Relaxed structures from a DFT study of AlI3 adsorbed on bare Cu(111)

They can include metastable forms and reference structures, such as a clean host or a free molecule. Learned potentials proposed many of the starting structures, and made any amorphous part.

A slab (AlCu64I3), relaxed in r2SCAN+rVV10 with the first 32 atoms held:
68
Lattice="10.07 0 0 -5.035 8.7209 0 0 0 27" pbc="T T F"
Cu 0 1.454 5
Cu 2.518 1.454 5
Cu 5.035 1.454 5
Cu 7.553 1.454 5
Cu -1.259 3.634 5
Cu 1.259 3.634 5
Cu 3.776 3.634 5
Cu 6.294 3.634 5
Cu -2.518 5.814 5
Cu 0 5.814 5
Cu 2.518 5.814 5
Cu 5.035 5.814 5
Cu -3.776 7.994 5
Cu -1.259 7.994 5
Cu 1.259 7.994 5
Cu 3.776 7.994 5
Cu 1.259 0.727 7.056
Cu 3.776 0.727 7.056
Cu 6.294 0.727 7.056
Cu 8.811 0.727 7.056
Cu 0 2.907 7.056
Cu 2.518 2.907 7.056
Cu 5.035 2.907 7.056
Cu 7.553 2.907 7.056
Cu -1.259 5.087 7.056
Cu 1.259 5.087 7.056
Cu 3.776 5.087 7.056
Cu 6.294 5.087 7.056
Cu -2.518 7.267 7.056
Cu 0 7.267 7.056
Cu 2.518 7.267 7.056
Cu 5.035 7.267 7.056
Cu 2.489 0.011 9.096
Cu 4.997 0.017 9.11
Cu 7.516 0.02 9.104
Cu 10.044 0.016 9.091
Cu 1.222 2.214 9.107
Cu 3.753 2.193 9.109
Cu 6.251 2.191 9.11
Cu 8.777 2.199 9.094
Cu -0.03 4.375 9.095
Cu 2.478 4.384 9.108
Cu 5.007 4.382 9.097
Cu 7.522 4.387 9.096
Cu -1.279 6.561 9.077
Cu 1.224 6.565 9.123
Cu 3.73 6.553 9.117
Cu 6.266 6.558 9.091
Cu -0.05 1.468 11.124
Cu 2.46 1.474 11.107
Cu 7.524 1.495 11.123
Cu -1.325 3.64 11.118
Cu 3.754 3.66 11.113
Cu 6.253 3.673 11.129
Cu -2.566 5.842 11.143
Cu -0.064 5.821 11.115
Cu 5.004 5.841 11.127
Cu -1.332 8.012 11.141
Cu 3.75 8.026 11.126
Cu 1.241 8.051 11.141
Cu 4.992 1.503 11.178
Cu 1.216 3.624 11.166
Cu 2.501 5.851 11.178
Cu -3.83 8.019 11.152
Al -1.302 6.528 13.146
I 1.238 5.061 13.491
I 5.03 0.247 13.589
I -2.52 5.934 15.235

A slab (AlCu64I3), relaxed in r2SCAN+rVV10 with the first 32 atoms held:
68
Lattice="10.07 0 0 -5.035 8.7209 0 0 0 27" pbc="T T F"
Cu 0 1.454 5
Cu 2.518 1.454 5
Cu 5.035 1.454 5
Cu 7.553 1.454 5
Cu -1.259 3.634 5
Cu 1.259 3.634 5
Cu 3.776 3.634 5
Cu 6.294 3.634 5
Cu -2.518 5.814 5
Cu 0 5.814 5
Cu 2.518 5.814 5
Cu 5.035 5.814 5
Cu -3.776 7.994 5
Cu -1.259 7.994 5
Cu 1.259 7.994 5
Cu 3.776 7.994 5
Cu 1.259 0.727 7.056
Cu 3.776 0.727 7.056
Cu 6.294 0.727 7.056
Cu 8.811 0.727 7.056
Cu 0 2.907 7.056
Cu 2.518 2.907 7.056
Cu 5.035 2.907 7.056
Cu 7.553 2.907 7.056
Cu -1.259 5.087 7.056
Cu 1.259 5.087 7.056
Cu 3.776 5.087 7.056
Cu 6.294 5.087 7.056
Cu -2.518 7.267 7.056
Cu 0 7.267 7.056
Cu 2.518 7.267 7.056
Cu 5.035 7.267 7.056
Cu 2.481 0.026 9.108
Cu 4.997 0.018 9.098
Cu 7.522 0.018 9.097
Cu 10.039 0.027 9.102
Cu 1.223 2.195 9.098
Cu 3.731 2.194 9.108
Cu 6.261 2.201 9.095
Cu 8.788 2.195 9.107
Cu -0.042 4.385 9.093
Cu 2.494 4.373 9.069
Cu 5.001 4.394 9.105
Cu 7.516 4.386 9.095
Cu -1.285 6.555 9.112
Cu 1.216 6.567 9.094
Cu 3.746 6.562 9.101
Cu 6.252 6.559 9.108
Cu 4.999 1.481 11.128
Cu 7.5 1.482 11.135
Cu -1.328 3.659 11.103
Cu 1.212 3.66 11.079
Cu 3.746 3.655 11.101
Cu 6.25 3.654 11.127
Cu -2.573 5.838 11.134
Cu 2.474 5.848 11.093
Cu -3.825 8.015 11.115
Cu -1.303 8.028 11.131
Cu 1.216 8.038 11.114
Cu 3.729 8.037 11.123
Cu -0.058 1.474 11.162
Cu 2.482 1.47 11.175
Cu -0.05 5.849 11.206
Cu 4.991 5.843 11.187
Al 1.425 4.959 13.117
I 1.28 2.32 13.685
I 3.713 5.899 13.964
I -0.648 6.13 14.11

A slab (AlCu64I3), relaxed in rev-vdW-DF2 with the first 32 atoms held:
68
Lattice="10.204 0 0 -5.102 8.8369 0 0 0 27.3591" pbc="T T F"
Cu 0 1.473 5.066
Cu 2.551 1.473 5.066
Cu 5.102 1.473 5.066
Cu 7.653 1.473 5.066
Cu -1.276 3.682 5.066
Cu 1.276 3.682 5.066
Cu 3.826 3.682 5.066
Cu 6.378 3.682 5.066
Cu -2.551 5.891 5.066
Cu 0 5.891 5.066
Cu 2.551 5.891 5.066
Cu 5.102 5.891 5.066
Cu -3.826 8.1 5.066
Cu -1.276 8.1 5.066
Cu 1.276 8.1 5.066
Cu 3.826 8.1 5.066
Cu 1.276 0.737 7.15
Cu 3.826 0.737 7.15
Cu 6.378 0.737 7.15
Cu 8.928 0.737 7.15
Cu 0 2.946 7.15
Cu 2.551 2.946 7.15
Cu 5.102 2.946 7.15
Cu 7.653 2.946 7.15
Cu -1.276 5.155 7.15
Cu 1.276 5.155 7.15
Cu 3.826 5.155 7.15
Cu 6.378 5.155 7.15
Cu -2.551 7.364 7.15
Cu 0 7.364 7.15
Cu 2.552 7.364 7.15
Cu 5.102 7.364 7.15
Cu 2.523 0.024 9.221
Cu 5.066 0.01 9.218
Cu 7.628 0.011 9.194
Cu 10.177 0.024 9.21
Cu 1.255 2.221 9.226
Cu 3.799 2.217 9.223
Cu 6.345 2.229 9.2
Cu 8.886 2.227 9.22
Cu -0.03 4.449 9.219
Cu 2.514 4.443 9.223
Cu 5.077 4.436 9.218
Cu 7.624 4.431 9.217
Cu -1.298 6.648 9.248
Cu 1.245 6.644 9.223
Cu 3.785 6.643 9.235
Cu 6.352 6.647 9.216
Cu 1.269 8.134 11.243
Cu -0.053 1.499 11.277
Cu 2.496 1.515 11.317
Cu 5.083 1.522 11.28
Cu 7.61 1.505 11.303
Cu -1.322 3.702 11.271
Cu 1.224 3.695 11.261
Cu 3.798 3.719 11.257
Cu 6.344 3.71 11.287
Cu -2.603 5.904 11.279
Cu -0.053 5.896 11.321
Cu 2.539 5.899 11.313
Cu 5.076 5.912 11.283
Cu -3.886 8.113 11.263
Cu -1.346 8.116 11.293
Cu 3.809 8.14 11.27
Al 6.341 0.683 13.302
I 1.275 6.596 13.665
I 3.542 0.701 13.755
I 7.419 1.536 15.399

A slab (AlCu64I3), relaxed in vdW-DF2 with the first 32 atoms held:
68
Lattice="10.6168 0 0 -5.3084 9.1944 0 0 0 28.4661" pbc="T T F"
Cu 0 1.533 5.271
Cu 2.655 1.533 5.271
Cu 5.308 1.533 5.271
Cu 7.963 1.533 5.271
Cu -1.327 3.831 5.271
Cu 1.327 3.831 5.271
Cu 3.981 3.831 5.271
Cu 6.636 3.831 5.271
Cu -2.655 6.13 5.271
Cu 0 6.13 5.271
Cu 2.655 6.13 5.271
Cu 5.308 6.13 5.271
Cu -3.981 8.428 5.271
Cu -1.327 8.428 5.271
Cu 1.327 8.428 5.271
Cu 3.981 8.428 5.271
Cu 1.327 0.766 7.439
Cu 3.981 0.766 7.439
Cu 6.636 0.766 7.439
Cu 9.289 0.766 7.439
Cu 0 3.065 7.439
Cu 2.655 3.065 7.439
Cu 5.308 3.065 7.439
Cu 7.963 3.065 7.439
Cu -1.327 5.363 7.439
Cu 1.327 5.363 7.439
Cu 3.981 5.363 7.439
Cu 6.636 5.363 7.439
Cu -2.655 7.662 7.439
Cu 0 7.662 7.439
Cu 2.655 7.662 7.439
Cu 5.308 7.662 7.439
Cu 2.627 0.02 9.579
Cu 5.279 0.014 9.587
Cu 7.942 0.012 9.574
Cu 10.596 0.025 9.581
Cu 1.298 2.316 9.584
Cu 3.973 2.303 9.604
Cu 6.609 2.317 9.588
Cu 9.249 2.308 9.605
Cu -0.025 4.612 9.581
Cu 2.625 4.613 9.585
Cu 5.277 4.61 9.579
Cu 7.944 4.611 9.582
Cu -1.349 6.904 9.582
Cu 1.299 6.925 9.605
Cu 3.949 6.901 9.581
Cu 6.611 6.91 9.582
Cu -0.021 1.547 11.742
Cu 2.615 1.545 11.729
Cu 1.296 3.849 11.722
Cu -1.357 3.863 11.73
Cu 3.951 3.858 11.729
Cu 6.603 3.879 11.697
Cu -2.687 6.148 11.745
Cu -0.043 6.139 11.731
Cu 2.631 6.139 11.741
Cu 5.285 6.147 11.738
Cu -4.008 8.439 11.738
Cu -1.385 8.432 11.696
Cu 3.982 8.428 11.684
Cu 5.283 1.547 11.807
Cu 7.918 1.541 11.758
Cu 1.298 8.463 11.756
Al 6.717 0.716 13.939
I 8.917 1.941 14.834
I 1.431 7.386 14.825
I 4.595 1.943 14.944

The free adsorbate (AlI3), relaxed in rev-vdW-DF2:
4
AlI3
Al -0.003 0.003 0.001
I -2.348 -0.762 -0.043
I 1.283 -0.064 2.105
I 1.068 0.823 -2.064

The free adsorbate (AlI3), relaxed in vdW-DF2:
4
AlI3
Al 0.001 -0.005 -0.001
I -2.383 -0.77 -0.042
I 1.299 -0.063 2.14
I 1.082 0.839 -2.097
